Relaxed point defects in ZrCaCu2O4 (Pbcm)

Each is one defect in a periodic cell, named by the atoms that it adds and removes. Nearby atoms may have rearranged, and its site needn't be the most stable one. Unless it was free, the lattice is the bulk crystal's, which may come from another functional.

O in place of one Zr atom (Ca16Cu32O65Zr15, charge -6), loosely relaxed in r2SCAN:
128
Lattice="-6.8973 0 11.449 -6.8973 0 -11.449 -6.8973 -11.6773 0" pbc="T T T"
Ca -9.544 -4.475 -11.275
Cu -11.588 -5.348 -8.562
Cu -9.29 -2.288 -8.586
Cu -14.692 -11.426 -8.463
Cu -13.191 -8.061 -8.447
O -9.393 -8.119 -6.814
O -7.695 -5.418 -6.762
O -9.355 -2.338 -6.769
O -11.608 -11.091 -6.718
O -13.092 -8.368 -6.655
O -11.461 -5.26 -6.746
O -6.22 -2.502 -6.72
O -14.608 -11.232 -6.639
Ca -9.574 -10.221 -5.855
Zr -7.848 -7.306 -5.752
Ca -11.253 -7.293 -5.673
Ca -9.565 -4.379 -5.723
Zr -6.092 -4.381 -5.725
Zr -7.844 -1.45 -5.722
Zr -12.993 -10.206 -5.567
Ca -4.375 -1.452 -5.649
O -9.347 -6.424 -4.681
O -13.152 -6.231 -4.698
O -11.453 -3.487 -4.689
O -7.694 -3.335 -4.695
O -9.39 -0.64 -4.653
O -11.371 -9.354 -4.646
O -14.558 -9.118 -4.634
O -6.253 -0.443 -4.623
Cu -7.812 -9.014 -2.992
Cu -15.272 -8.983 -2.901
Cu -9.29 -6.451 -2.862
Cu -6.271 -6.253 -2.892
Cu -13.148 -6.129 -2.869
Cu -11.587 -3.411 -2.871
Cu -7.559 -3.242 -2.862
Cu -2.434 -0.559 -2.879
Cu -11.207 -9.337 -2.843
Cu -4.584 -3.549 -2.85
Cu -9.239 -0.661 -2.841
Cu -6.223 -0.549 -2.798
O -16.711 -8.623 -1.682
O -13.279 -0.875 -1.258
O -7.841 -8.884 -1.215
O -15.981 -6.127 -1.171
O -11.224 -9.37 -1.051
O -14.209 -9.17 -1.109
O -9.394 -6.327 -1.073
O -6.19 -6.27 -1.082
O -13.014 -6.204 -1.06
O -4.476 -3.57 -1.053
O -11.478 -3.459 -1.083
O -7.559 -3.248 -1.053
O -2.468 -0.617 -1.084
O -14.603 -3.45 -0.974
O -9.209 -0.683 -1.045
O -6.1 -0.437 -1.004
Zr -14.713 -7.336 -0.244
O -18.361 -10.211 -0.09
Ca -18.322 -8.03 -0.072
Ca -9.546 -4.276 -0.144
Ca -16.213 -10.22 -0.022
Zr -12.808 -10.217 0.013
Ca -9.29 -10.222 0.001
Ca -11.199 -7.273 -0.023
Zr -7.81 -7.302 -0.001
Zr -6.032 -4.452 -0.013
Zr -12.937 -4.319 0.015
Ca -4.287 -1.489 0.012
Zr -0.906 -1.457 -0.002
Ca -11.418 -0.714 0.038
Zr -7.783 -1.429 0.198
O -13.014 -8.326 1.004
O -16.117 -8.083 1.024
O -14.465 -5.526 1.046
O -7.708 -5.308 0.973
O -14.233 -11.284 1.1
O -11.219 -11.077 1.059
O -9.374 -8.143 1.081
O -4.583 -5.311 1.096
O -11.377 -5.202 1.059
O -6.105 -2.562 1.051
O -13.091 -2.498 1.084
O -2.494 -2.419 1.075
O -7.819 -11.546 1.207
O -6.383 -7.901 1.246
O -9.083 -2.574 1.163
O -9.895 -0.051 1.682
Cu -11.204 -11.103 2.849
Cu -13.123 -8.202 2.799
Cu -16.133 -8.1 2.821
Cu -7.614 -5.354 2.809
Cu -15.337 -11.45 2.894
Cu -9.338 -8.198 2.876
Cu -14.462 -5.521 2.855
Cu -11.474 -5.245 2.855
Cu -6.234 -2.617 2.861
Cu -13.168 -2.498 2.894
Cu -9.221 -2.394 2.939
Cu -17.814 -11.394 3.094
O -14.552 -11.305 4.607
O -13.136 -8.314 4.629
O -11.374 -11.07 4.652
O -9.37 -8.222 4.694
O -7.68 -5.424 4.667
O -11.461 -5.239 4.671
O -6.244 -2.533 4.691
O -9.413 -2.345 4.749
Zr -12.991 -10.226 5.59
Ca -11.273 -7.311 5.684
Zr -7.843 -7.31 5.702
Ca -9.557 -4.38 5.727
Zr -6.098 -4.376 5.743
Ca -4.359 -1.461 5.671
Zr -7.842 -1.442 5.694
Ca -9.573 -10.211 5.854
O -14.614 -9.198 6.633
O -6.206 -0.393 6.645
O -9.394 -6.42 6.695
O -13.129 -6.255 6.722
O -9.348 -0.539 6.749
O -11.603 -9.359 6.757
O -11.462 -3.534 6.784
O -7.685 -3.317 6.775
Cu -10.86 -9.028 8.375
Cu -6.288 -0.704 8.438
Cu -9.236 -6.331 8.506
Cu -7.615 -3.402 8.635

O in place of one Zr atom (Ca16Cu32O65Zr15, charge -1, atomic moments summing to 1 μB), loosely relaxed in r2SCAN:
128
Lattice="-6.8973 0 11.449 -6.8973 0 -11.449 -6.8973 -11.6773 0" pbc="T T T"
Ca -11.257 -7.377 -11.33
Cu -11.618 -10.794 -8.692
Cu -9.214 -2.378 -8.652
Cu -11.49 -5.29 -8.578
Cu -14.593 -11.378 -8.522
Cu -13.127 -8.055 -8.463
O -11.49 -11.023 -6.889
O -9.332 -8.11 -6.776
O -7.635 -5.435 -6.757
O -11.412 -5.263 -6.765
O -6.192 -2.525 -6.768
O -9.289 -2.338 -6.831
O -14.563 -11.245 -6.698
O -13.066 -8.324 -6.667
Zr -12.948 -10.209 -5.687
Zr -7.794 -7.29 -5.705
Ca -9.507 -4.377 -5.729
Zr -7.796 -1.466 -5.747
Ca -16.426 -10.22 -5.624
Ca -11.208 -7.292 -5.634
O -11.371 -9.401 -4.665
O -14.545 -9.16 -4.664
O -13.098 -6.223 -4.674
O -11.412 -3.496 -4.687
O -7.638 -3.322 -4.694
O -9.332 -0.647 -4.675
O -6.158 -0.422 -4.709
O -9.289 -6.416 -4.623
Cu -11.394 -9.4 -2.858
Cu -7.698 -9.053 -2.931
Cu -13.158 -6.239 -2.853
Cu -6.246 -6.194 -2.854
Cu -11.489 -3.472 -2.874
Cu -4.574 -3.484 -2.876
Cu -7.551 -3.329 -2.864
Cu -9.236 -0.583 -2.872
Cu -2.376 -0.571 -2.922
Cu -6.179 -0.409 -2.876
Cu -14.419 -9.166 -2.849
Cu -9.216 -6.376 -2.803
O -7.795 -8.916 -1.159
O -13.139 -0.896 -1.239
O -11.308 -9.356 -1.059
O -11.377 -3.518 -1.072
O -4.517 -3.518 -1.079
O -9.253 -0.555 -1.076
O -2.413 -0.605 -1.122
O -6.126 -0.39 -1.052
O -18.187 -9.485 -0.964
O -14.429 -9.161 -1.031
O -16.219 -6.547 -1.05
O -13.057 -6.271 -1.034
O -9.327 -6.311 -1.008
O -6.146 -6.211 -1.039
O -14.544 -3.473 -1.046
O -7.617 -3.295 -1.041
Ca -11.257 -1.38 -0.125
O -19.087 -10.207 -0.004
Ca -16.204 -10.218 0.003
Zr -12.797 -10.219 -0.001
Ca -9.304 -10.217 -0.001
Zr -14.64 -7.296 0.013
Ca -11.144 -7.282 -0.001
Zr -7.752 -7.32 0.025
Zr -12.92 -4.36 -0.029
Zr -6.022 -4.397 0.027
Zr -7.737 -1.461 -0.022
Ca -4.249 -1.475 -0.005
Ca -9.514 -4.327 0.059
O -14.428 -11.277 1.031
O -18.194 -10.947 0.955
O -13.026 -8.367 1.043
O -14.514 -5.465 1.039
O -7.648 -5.284 1.043
O -13.042 -2.549 1.039
O -6.16 -2.487 1.032
O -2.431 -2.444 1.002
O -9.322 -2.207 1.036
O -11.308 -11.08 1.057
O -16.153 -8.199 1.073
O -9.313 -8.153 1.123
O -11.414 -5.241 1.077
O -4.479 -5.241 1.069
O -7.797 -11.518 1.156
O -6.243 -7.857 1.236
Cu -14.419 -11.27 2.849
Cu -9.237 -2.287 2.832
Cu -11.394 -11.036 2.857
Cu -13.077 -8.348 2.867
Cu -16.137 -8.175 2.868
Cu -9.27 -8.188 2.924
Cu -14.443 -5.431 2.862
Cu -7.566 -5.364 2.863
Cu -11.471 -5.275 2.875
Cu -13.143 -2.565 2.855
Cu -6.261 -2.518 2.851
O -9.312 -2.336 4.634
O -14.545 -11.274 4.664
O -11.371 -11.034 4.664
O -13.057 -8.334 4.701
O -9.344 -8.181 4.734
O -7.649 -5.439 4.697
O -11.409 -5.276 4.688
O -6.201 -2.533 4.673
Ca -16.428 -10.217 5.619
Ca -4.309 -1.465 5.635
Ca -11.218 -1.444 5.629
Zr -12.948 -10.222 5.681
Zr -7.801 -7.289 5.737
Zr -12.927 -4.378 5.727
Ca -9.519 -4.376 5.718
Zr -6.041 -4.379 5.722
Zr -7.804 -1.468 5.712
Ca -11.221 -7.312 5.812
O -14.567 -9.19 6.694
O -7.651 -3.319 6.748
O -9.347 -0.576 6.716
O -6.171 -0.43 6.663
O -9.315 -6.414 6.8
O -13.09 -6.232 6.768
O -11.406 -3.479 6.758
O -11.49 -9.411 6.882
Cu -6.232 -0.697 8.459
Cu -9.24 -6.459 8.602
Cu -7.568 -3.395 8.583
Cu -11.613 -9.641 8.684
Ca -9.513 -4.431 11.387
Zr -7.749 -1.438 11.422

O in place of one Zr atom (Ca16Cu32O65Zr15, charge -3, atomic moments summing to 0.9 μB), loosely relaxed in r2SCAN:
128
Lattice="-6.8973 0 11.449 -6.8973 0 -11.449 -6.8973 -11.6773 0" pbc="T T T"
Ca -11.297 -7.438 -11.317
Cu -11.528 -5.293 -8.578
Cu -9.24 -2.353 -8.596
Cu -14.59 -11.423 -8.525
Cu -13.173 -8.056 -8.44
O -11.422 -5.259 -6.767
O -9.332 -2.346 -6.78
O -14.488 -11.253 -6.715
O -11.448 -11.073 -6.675
O -9.327 -8.145 -6.718
O -7.642 -5.451 -6.737
O -6.175 -2.516 -6.747
O -13.078 -8.375 -6.646
Zr -7.8 -1.46 -5.772
Ca -9.52 -10.214 -5.699
Ca -11.218 -7.291 -5.678
Zr -7.796 -7.302 -5.651
Ca -9.521 -4.382 -5.728
Zr -6.042 -4.383 -5.725
Ca -11.215 -1.471 -5.719
Ca -4.318 -1.473 -5.692
Zr -12.952 -10.216 -5.59
O -14.611 -9.179 -4.671
O -13.105 -6.233 -4.682
O -11.43 -3.524 -4.679
O -7.642 -3.322 -4.704
O -9.317 -0.579 -4.72
O -6.196 -0.452 -4.665
O -11.381 -9.329 -4.633
O -9.321 -6.404 -4.643
Cu -7.734 -9.029 -2.93
Cu -13.163 -6.242 -2.856
Cu -6.244 -6.198 -2.858
Cu -11.541 -3.495 -2.868
Cu -4.596 -3.523 -2.856
Cu -7.546 -3.338 -2.871
Cu -2.39 -0.644 -2.864
Cu -9.226 -0.498 -2.918
Cu -11.386 -9.339 -2.84
Cu -14.592 -9.198 -2.843
Cu -9.237 -6.396 -2.827
Cu -6.219 -0.448 -2.848
O -17.487 -8.998 -1.38
O -7.883 -8.934 -1.166
O -13.196 -0.861 -1.217
O -16.219 -6.458 -1.058
O -11.421 -3.517 -1.068
O -4.536 -3.527 -1.058
O -7.634 -3.299 -1.052
O -9.248 -0.559 -1.117
O -2.461 -0.627 -1.073
O -11.348 -9.358 -1.049
O -14.475 -9.184 -1.022
O -13.08 -6.268 -1.039
O -9.362 -6.311 -1.034
O -6.18 -6.214 -1.043
O -14.584 -3.468 -1.033
O -6.143 -0.41 -1.035
O -18.498 -9.666 -0.536
Ca -11.286 -1.339 -0.148
Zr -12.858 -10.224 -0.006
Ca -9.357 -10.223 0.008
Zr -14.697 -7.306 -0.034
Ca -11.178 -7.282 -0.018
Zr -7.782 -7.338 0
Zr -12.961 -4.359 -0.018
Zr -6.06 -4.408 0.038
Ca -2.641 -4.43 0
Ca -9.546 -4.341 0.031
Zr -7.786 -1.462 -0.018
Ca -4.28 -1.487 0.026
Zr -0.875 -1.427 0.009
Ca -16.342 -10.243 0.139
O -14.435 -11.303 1.046
O -11.348 -11.086 1.044
O -13.057 -8.367 1.026
O -7.689 -5.291 1.039
O -6.186 -2.502 1.042
O -9.312 -2.279 1.033
O -16.147 -8.133 1.134
O -9.367 -8.147 1.079
O -14.525 -5.482 1.053
O -4.524 -5.259 1.072
O -11.438 -5.248 1.067
O -13.081 -2.558 1.054
O -2.459 -2.443 1.057
O -7.843 -11.495 1.158
O -6.322 -7.866 1.253
O -17.751 -11.443 1.354
Cu -11.447 -11.12 2.832
Cu -13.129 -8.31 2.845
Cu -9.292 -2.26 2.84
Cu -14.472 -11.336 2.861
Cu -16.132 -8.116 2.929
Cu -9.29 -8.11 2.867
Cu -14.468 -5.481 2.875
Cu -7.597 -5.413 2.859
Cu -11.482 -5.266 2.862
Cu -13.166 -2.516 2.87
Cu -6.27 -2.512 2.864
Cu -18.146 -11.225 3.009
O -11.407 -11.144 4.626
O -14.594 -11.291 4.679
O -13.103 -8.316 4.668
O -9.322 -8.143 4.672
O -7.663 -5.44 4.7
O -11.413 -5.237 4.669
O -6.204 -2.523 4.694
O -9.328 -2.315 4.656
Zr -12.953 -10.226 5.598
Ca -9.516 -10.234 5.615
Ca -11.221 -7.294 5.692
Zr -7.804 -7.299 5.733
Ca -9.521 -4.376 5.712
Zr -6.055 -4.383 5.71
Zr -7.807 -1.475 5.755
O -11.424 -9.386 6.642
O -14.507 -9.202 6.709
O -6.188 -0.385 6.675
O -9.338 -6.431 6.778
O -13.066 -6.242 6.761
O -11.411 -3.53 6.782
O -7.66 -3.342 6.754
O -9.332 -0.598 6.777
Cu -11.003 -9.261 8.362
Cu -6.28 -0.682 8.471
Cu -9.29 -6.488 8.589
Cu -7.576 -3.379 8.594

O in place of one Zr atom (Ca16Cu32O65Zr15, charge -5, atomic moments summing to 0.9 μB), loosely relaxed in r2SCAN:
128
Lattice="-6.8973 0 11.449 -6.8973 0 -11.449 -6.8973 -11.6773 0" pbc="T T T"
Ca -9.475 -4.459 -11.351
Cu -11.571 -5.35 -8.59
Cu -9.262 -2.327 -8.599
Cu -14.676 -11.407 -8.482
Cu -13.188 -8.073 -8.439
O -9.402 -8.121 -6.776
O -11.49 -5.246 -6.773
O -9.399 -2.343 -6.782
O -14.628 -11.219 -6.653
O -11.65 -11.064 -6.669
O -7.714 -5.436 -6.748
O -6.254 -2.519 -6.745
O -13.167 -8.378 -6.634
Ca -9.614 -10.222 -5.827
Zr -7.877 -1.448 -5.761
Ca -11.289 -7.291 -5.712
Zr -7.873 -7.308 -5.688
Ca -9.59 -4.381 -5.728
Zr -6.118 -4.385 -5.725
Ca -4.403 -1.458 -5.706
Zr -13.048 -10.198 -5.515
O -9.397 -6.414 -4.666
O -13.157 -6.233 -4.682
O -11.484 -3.515 -4.674
O -7.714 -3.327 -4.705
O -9.4 -0.631 -4.668
O -11.415 -9.322 -4.642
O -14.626 -9.117 -4.564
O -6.283 -0.467 -4.642
Cu -7.787 -9.025 -2.988
Cu -9.249 -6.409 -2.851
Cu -13.124 -6.159 -2.857
Cu -6.273 -6.243 -2.866
Cu -4.57 -3.516 -2.854
Cu -11.558 -3.408 -2.857
Cu -7.539 -3.288 -2.874
Cu -9.233 -0.59 -2.861
Cu -2.397 -0.575 -2.929
Cu -11.271 -9.328 -2.848
Cu -15.45 -9.02 -2.846
Cu -6.189 -0.546 -2.827
O -16.97 -8.865 -1.661
O -13.161 -0.861 -1.251
O -7.814 -8.892 -1.209
O -11.239 -9.357 -1.056
O -14.269 -9.127 -1.06
O -16.054 -6.336 -1.066
O -9.303 -6.313 -1.055
O -6.122 -6.264 -1.058
O -4.436 -3.562 -1.055
O -11.378 -3.383 -1.057
O -7.508 -3.285 -1.06
O -9.159 -0.633 -1.068
O -2.407 -0.616 -1.125
O -12.968 -6.195 -1.048
O -14.534 -3.456 -1.017
O -6.04 -0.425 -1.03
Zr -14.593 -7.314 -0.097
Ca -9.473 -4.29 -0.09
O -18.414 -10.202 -0.037
Ca -16.194 -10.21 0.003
Zr -12.803 -10.212 0.005
Ca -9.286 -10.216 -0.015
Ca -18.158 -7.745 -0.021
Ca -11.118 -7.265 -0.027
Zr -7.734 -7.333 0.019
Zr -5.97 -4.45 0.016
Zr -12.866 -4.297 -0.011
Ca -4.22 -1.487 0.012
Ca -11.263 -1.003 0.013
Zr -7.691 -1.439 0.097
O -11.231 -11.074 1.048
O -12.935 -8.323 1.035
O -7.638 -5.303 1.015
O -14.274 -11.301 1.062
O -16.058 -8.113 1.075
O -9.314 -8.147 1.09
O -14.407 -5.469 1.059
O -4.485 -5.371 1.06
O -11.334 -5.195 1.055
O -6.07 -2.555 1.053
O -13.023 -2.487 1.061
O -9.157 -2.409 1.07
O -2.409 -2.427 1.052
O -7.811 -11.532 1.186
O -6.268 -7.901 1.244
O -16.986 -11.555 1.657
Cu -15.467 -11.418 2.845
Cu -11.267 -11.105 2.841
Cu -13.079 -8.205 2.834
Cu -16.123 -8.152 2.868
Cu -9.324 -8.18 2.888
Cu -14.449 -5.486 2.871
Cu -7.591 -5.379 2.851
Cu -11.456 -5.258 2.854
Cu -6.224 -2.6 2.862
Cu -13.17 -2.512 2.87
Cu -9.245 -2.359 2.864
Cu -17.944 -11.259 3.105
O -14.616 -11.318 4.549
O -11.415 -11.116 4.636
O -13.174 -8.293 4.648
O -9.388 -8.187 4.711
O -7.714 -5.443 4.7
O -11.483 -5.246 4.67
O -6.252 -2.536 4.687
O -9.432 -2.372 4.677
Zr -13.045 -10.242 5.517
Zr -7.876 -1.452 5.643
Ca -11.3 -7.304 5.71
Ca -9.588 -4.385 5.731
Zr -6.12 -4.384 5.734
Ca -4.388 -1.465 5.719
Ca -9.612 -10.216 5.812
Zr -7.876 -7.308 5.774
O -14.633 -9.223 6.638
O -6.276 -0.387 6.627
O -11.646 -9.38 6.673
O -7.714 -3.313 6.746
O -9.383 -0.57 6.705
O -9.424 -6.407 6.773
O -13.15 -6.243 6.75
O -11.486 -3.52 6.78
Cu -11.04 -9.172 8.348
Cu -6.287 -0.689 8.432
Cu -9.245 -6.402 8.589
Cu -7.584 -3.388 8.595
Zr -7.732 -1.424 11.418

Ca in place of one O atom (Ca17Cu32O63Zr16, charge +2), loosely relaxed in r2SCAN:
128
Lattice="-6.8973 0 11.449 -6.8973 0 -11.449 -6.8973 -11.6773 0" pbc="T T T"
Cu -14.482 -11.246 -8.6
Cu -13.134 -8.407 -8.584
Cu -9.211 -2.412 -8.591
Ca -9.569 -5.964 -8.412
O -9.303 -7.921 -7.044
O -11.307 -5.221 -6.852
O -14.546 -11.242 -6.773
O -11.431 -11.054 -6.844
O -13.084 -8.327 -6.751
O -7.737 -5.373 -6.843
O -6.171 -2.496 -6.777
O -9.302 -2.383 -6.784
Zr -7.793 -7.287 -5.776
Zr -7.785 -1.432 -5.769
Zr -12.929 -10.204 -5.738
Ca -11.227 -7.284 -5.666
Zr -6.039 -4.346 -5.725
Ca -9.503 -4.305 -5.458
O -11.375 -9.355 -4.707
O -14.523 -9.151 -4.664
O -9.309 -6.462 -4.675
O -13.072 -6.196 -4.695
O -11.468 -3.478 -4.659
O -7.592 -3.272 -4.671
O -9.315 -0.602 -4.708
O -6.184 -0.389 -4.709
Cu -11.43 -9.371 -2.898
Cu -7.631 -9.156 -2.927
Cu -9.192 -6.49 -2.871
Cu -13.168 -6.245 -2.859
Cu -6.272 -6.248 -2.872
Cu -11.534 -3.496 -2.853
Cu -4.606 -3.537 -2.866
Cu -9.233 -0.643 -2.905
Cu -2.335 -0.572 -2.9
Cu -6.217 -0.456 -2.877
Cu -14.497 -9.11 -2.824
Cu -7.513 -3.324 -2.847
O -18.277 -9.367 -1.062
O -11.388 -9.404 -1.095
O -7.612 -9.194 -1.087
O -9.269 -6.467 -1.071
O -11.404 -3.567 -1.051
O -4.503 -3.59 -1.058
O -9.284 -0.668 -1.099
O -2.39 -0.653 -1.087
O -13.067 -0.454 -1.052
O -14.539 -9.156 -0.979
O -13.082 -6.27 -1.009
O -6.14 -6.268 -1.029
O -14.482 -3.369 -1.047
O -7.569 -3.392 -1.018
O -6.143 -0.457 -1.05
O -16.179 -6.634 -0.939
Ca -16.391 -10.298 -0.08
Zr -19.813 -10.267 -0.033
Zr -12.888 -10.279 -0.021
Ca -9.488 -10.259 -0.034
Zr -7.764 -7.356 -0.024
Ca -11.144 -7.339 -0.041
Ca -4.356 -7.348 0
Zr -12.901 -4.395 0.034
Ca -9.476 -4.417 -0.031
Zr -5.993 -4.43 0.049
Ca -11.177 -1.497 -0.021
Zr -7.761 -1.504 -0.03
Ca -4.273 -1.514 -0.008
Zr -14.546 -7.333 0.061
O -14.515 -11.319 0.987
O -7.622 -11.313 1.018
O -18.277 -11.124 0.998
O -11.379 -11.13 1.045
O -12.958 -8.391 1.011
O -6.182 -8.414 1.032
O -7.615 -5.483 1.042
O -13.046 -2.538 1.033
O -6.149 -2.547 1.035
O -9.272 -2.366 1.048
O -2.372 -2.418 1.046
O -9.273 -8.208 1.054
O -14.569 -5.447 1.131
O -11.361 -5.292 1.06
O -4.396 -5.288 1.179
Cu -15.836 -8.532 2.407
Cu -18.341 -11.05 2.798
Cu -14.525 -11.123 2.804
Cu -13.179 -8.43 2.83
Cu -11.453 -11.09 2.853
Cu -9.234 -8.179 2.865
Cu -7.611 -5.435 2.866
Cu -11.403 -5.251 2.864
Cu -13.872 -5.065 2.871
Cu -5.181 -4.908 2.875
Cu -13.116 -2.566 2.856
Cu -6.221 -2.571 2.854
Cu -9.269 -2.397 2.857
O -14.541 -11.248 4.633
O -11.41 -11.049 4.655
O -13.089 -8.328 4.661
O -9.302 -8.125 4.677
O -7.655 -5.426 4.694
O -11.397 -5.225 4.668
O -6.19 -2.49 4.667
O -9.308 -2.332 4.663
Ca -16.421 -10.162 5.573
Zr -12.94 -10.202 5.705
Ca -9.521 -10.197 5.739
Ca -11.211 -7.279 5.738
Zr -6.036 -4.352 5.68
Ca -11.201 -1.429 5.702
Zr -7.807 -1.426 5.718
Ca -4.314 -1.44 5.68
Zr -7.794 -7.294 5.768
Ca -9.508 -4.367 5.783
O -14.602 -9.136 6.681
O -13.13 -6.209 6.727
O -7.61 -3.305 6.743
O -9.317 -0.512 6.735
O -6.195 -0.382 6.735
O -11.439 -9.33 6.777
O -11.428 -3.493 6.777
O -9.309 -6.443 6.856
Cu -11.456 -9.328 8.582
Cu -7.523 -3.325 8.575
Cu -6.247 -0.445 8.568
Cu -9.215 -6.599 8.669
Ca -9.468 -4.424 11.283
Zr -7.773 -1.495 11.431

Ca in place of one O atom (Ca17Cu32O63Zr16, charge +4), relaxed in r2SCAN:
128
Lattice="-6.8973 0 11.449 -6.8973 0 -11.449 -6.8973 -11.6773 0" pbc="T T T"
Cu -14.511 -11.261 -8.604
Cu -13.116 -8.335 -8.607
Cu -9.208 -2.426 -8.592
Ca -9.604 -6.007 -8.387
O -9.343 -7.901 -7.078
O -7.76 -5.416 -6.883
O -11.293 -5.246 -6.901
O -14.53 -11.263 -6.785
O -11.334 -11.004 -6.794
O -13.09 -8.347 -6.779
O -6.185 -2.508 -6.784
O -9.299 -2.399 -6.785
Zr -12.932 -10.221 -5.754
Zr -6.038 -4.344 -5.755
Zr -7.796 -1.444 -5.757
Ca -11.252 -7.314 -5.694
Zr -7.775 -7.278 -5.738
Ca -9.544 -10.241 -5.513
Ca -9.51 -4.33 -5.474
O -13.063 -6.22 -4.756
O -14.526 -9.167 -4.701
O -9.333 -6.504 -4.68
O -11.473 -3.514 -4.672
O -7.601 -3.299 -4.683
O -9.331 -0.603 -4.724
O -6.179 -0.396 -4.715
O -11.452 -9.331 -4.633
Cu -14.476 -9.11 -2.874
Cu -7.569 -9.09 -2.876
Cu -9.263 -6.53 -2.863
Cu -13.028 -6.231 -2.941
Cu -6.326 -6.232 -2.927
Cu -4.591 -3.516 -2.858
Cu -11.506 -3.442 -2.863
Cu -7.508 -3.313 -2.86
Cu -9.244 -0.656 -2.926
Cu -2.311 -0.653 -2.857
Cu -6.238 -0.429 -2.876
Cu -11.519 -9.266 -2.829
O -18.308 -9.37 -1.119
O -9.316 -6.477 -1.055
O -12.887 -6.184 -1.116
O -6.238 -6.185 -1.09
O -11.394 -3.473 -1.053
O -9.29 -0.692 -1.12
O -2.401 -0.619 -1.054
O -11.446 -9.3 -1.02
O -14.545 -9.161 -1.036
O -7.58 -9.168 -1.044
O -4.49 -3.578 -1.045
O -14.469 -3.354 -1.043
O -7.553 -3.358 -1.03
O -13.03 -0.404 -1.021
O -6.167 -0.401 -1.036
O -16.195 -6.639 -0.937
Ca -16.397 -10.318 -0.288
Ca -4.469 -7.275 -0.278
Zr -14.369 -7.218 -0.298
Ca -9.492 -10.229 -0.054
Ca -9.466 -4.376 -0.089
Zr -12.91 -10.268 0.005
Zr -19.803 -10.227 0.031
Zr -7.785 -7.32 -0.016
Zr -7.764 -1.503 -0.031
Ca -4.269 -1.493 0.006
Ca -11.115 -7.313 0.122
Zr -5.996 -4.394 0.057
Zr -12.856 -4.294 0.05
Ca -11.162 -1.439 0.057
O -14.589 -11.27 1.01
O -7.607 -11.282 1.02
O -11.395 -11.092 1.049
O -13.183 -8.326 1.028
O -6.122 -8.324 1.008
O -14.516 -5.559 1.037
O -7.627 -5.453 1.037
O -13.043 -2.489 1.044
O -6.146 -2.519 1.032
O -2.35 -2.4 1.045
O -18.17 -10.978 1.05
O -9.253 -8.215 1.065
O -4.389 -5.365 1.135
O -11.333 -5.218 1.064
O -9.258 -2.345 1.058
Cu -14.616 -11.279 2.836
Cu -13.24 -8.421 2.843
Cu -13.898 -5.184 2.817
Cu -5.192 -4.945 2.822
Cu -6.229 -2.582 2.848
Cu -11.452 -11.096 2.851
Cu -18.02 -10.874 2.856
Cu -9.231 -8.199 2.866
Cu -7.63 -5.431 2.86
Cu -11.394 -5.191 2.865
Cu -13.14 -2.605 2.857
Cu -9.23 -2.357 2.864
Cu -15.822 -9.269 3.171
O -11.443 -11.082 4.646
O -14.606 -11.26 4.667
O -13.127 -8.362 4.656
O -9.319 -8.144 4.663
O -7.675 -5.435 4.681
O -11.389 -5.226 4.663
O -6.193 -2.503 4.658
O -9.304 -2.356 4.666
Zr -6.027 -4.378 5.638
Zr -12.947 -10.232 5.717
Ca -9.524 -10.214 5.705
Ca -11.211 -7.294 5.699
Zr -7.804 -7.312 5.73
Ca -11.21 -1.453 5.674
Zr -7.803 -1.482 5.731
Ca -4.318 -1.464 5.679
Ca -9.513 -4.384 5.809
O -11.437 -9.336 6.729
O -14.573 -9.118 6.731
O -13.133 -6.23 6.684
O -7.589 -3.345 6.74
O -6.213 -0.396 6.746
O -11.451 -3.509 6.78
O -9.328 -0.645 6.792
O -9.303 -6.47 6.851
Cu -11.499 -9.327 8.524
Cu -7.51 -3.315 8.574
Cu -6.226 -0.458 8.587
Cu -9.207 -6.6 8.659
Ca -9.459 -4.403 11.318
Zr -7.769 -1.46 11.413
